Relaxed surfaces of ThInPd (P-62m)

Miller indices refer to the conventional cell with roughly a = 7.6 Å, c = 4.2 Å. A slab's termination, or an adsorbate's site, needn't be the most stable one. Unless it was free, the lattice is the bulk crystal's, which may come from another functional.

A (11-21) slab (12 In, 12 Pd and 12 Th atoms), relaxed in r2SCAN with the first 18 atoms held:
36
Lattice="8.6727 0 0 -1.2468 8.5826 0 0 0 25.516" pbc="T T F"
In 3.524 4.073 10.63
Pd 5.366 6.202 10.655
Th 1.376 1.59 11.129
In 6.831 0.333 11.373
In -0.653 6.808 11.373
Th 6.742 3.622 11.829
Th 2.615 7.192 11.829
Pd 4.336 1.671 12.065
Pd 1.03 4.531 12.065
Pd 0 0 13.476
In 5.584 6.454 13.45
Th 3.435 3.97 13.949
In 2.654 0.606 14.193
In 0.218 2.713 14.193
Th 5.922 0.99 14.649
Th 0.129 6.002 14.649
Pd 6.396 4.051 14.886
Pd 3.089 6.912 14.886
In 1.419 1.64 7.796
Pd 3.163 3.655 8.059
In 5.931 4.439 8.378
In 3.54 6.507 8.378
Th 6.737 7.786 8.459
Th 4.667 1.219 9.013
Th 0.536 4.794 9.013
Pd 7.607 2.123 9.273
Pd 1.007 7.833 9.273
Pd 2.071 2.393 16.287
In 0.21 0.242 16.462
Th 5.459 6.309 16.699
In 4.634 3.062 17.238
In 2.364 5.026 17.238
Th 7.955 3.318 17.306
Th 2.14 8.35 17.306
Pd 6.228 0.732 17.407
Pd -0.171 6.269 17.407

A (20-21) slab (12 In, 12 Pd and 12 Th atoms), relaxed in r2SCAN with the first 15 atoms held:
36
Lattice="7.5732 0 0 3.7866 10.6989 0 0 0 25.1233" pbc="T T F"
Pd 3.787 6.349 11.264
Th 5.362 9.026 11.261
In 6.643 0.682 11.673
Th 4.423 3.339 11.696
Pd 7.573 3.339 11.696
In 6.643 5.996 11.719
Pd 3.787 0.329 12.128
Th 9.148 8.351 12.132
In 1.86 5.009 12.992
Th 1.575 1.667 13.852
Pd 3.787 9.688 13.855
In 6.643 4.022 14.264
Th 4.423 6.678 14.287
Pd 7.573 6.678 14.287
In 6.643 9.335 14.31
In 5.544 9.099 7.904
Th 5.405 5.761 8.824
In 6.737 2.651 8.938
In 2.827 7.907 8.857
Pd 3.918 3.114 9.001
Pd 11.211 10.535 9.226
Th 8.243 10.695 9.186
Pd 7.574 7.678 9.544
Th 9.147 4.997 9.607
In 1.788 1.638 10.216
Pd 3.784 3.664 14.745
Th 5.325 1.005 14.834
In 9.352 8.372 15.814
Pd 7.589 2.333 16.348
Th 9.135 4.982 16.379
Pd 7.352 10.2 16.737
Th 4.471 10.012 16.767
Pd 3.93 6.866 16.975
In 6.737 7.333 17.038
Th 5.39 4.206 17.147
In 2.803 2.073 17.153

A (10-10) slab (6 In, 6 Pd and 6 Th atoms), relaxed in r2SCAN with the first 7 atoms held:
18
Lattice="4.2264 0 0 0 7.5732 0 0 0 27.1266" pbc="T T F"
In 2.113 0.93 11.148
Pd 0 0 12.758
Th 0 3.15 12.758
In 2.113 5.714 12.758
In 2.113 0.93 14.369
Pd 2.113 3.787 14.944
Th 0 5.998 15.486
In 2.113 4.669 7.7
Pd 2.113 7.459 8.585
Th 0 2.193 8.918
Th 0 5.971 9.985
Pd 2.113 3.736 10.572
Th 0 2.234 16.606
Pd 2.113 7.567 17.21
In 2.113 4.756 17.762
Pd 0 3.629 19.015
Th 0 7.039 19.148
In 2.113 1.94 19.583

A (11-20) slab (9 In, 9 Pd and 9 Th atoms), relaxed in r2SCAN with the first 9 atoms held:
27
Lattice="4.2264 0 0 0 13.1171 0 0 0 25.9826" pbc="T T F"
In 2.113 4.948 11.597
In 2.113 8.169 11.597
Pd 2.113 2.186 12.526
Pd 0 6.559 12.526
Pd 2.113 10.931 12.526
Th 0 0 13.162
Th 0 3.83 14.102
Th 0 9.287 14.102
In 2.113 6.559 14.386
In 2.113 1.634 7.84
In 2.113 11.483 7.84
Pd 0 0 8.738
Pd 2.113 4.398 8.901
Pd 2.113 8.719 8.901
Th 0 6.559 9.307
Th 0 2.754 10.214
Th 0 10.363 10.214
In 2.113 0 10.602
In 2.113 1.624 15.353
In 2.113 11.493 15.353
Pd 0 0 16.196
Pd 2.113 4.365 16.469
Pd 2.113 8.752 16.469
Th 0 6.559 16.858
Th 0 2.63 17.728
Th 0 10.487 17.728
In 2.113 0 18.169
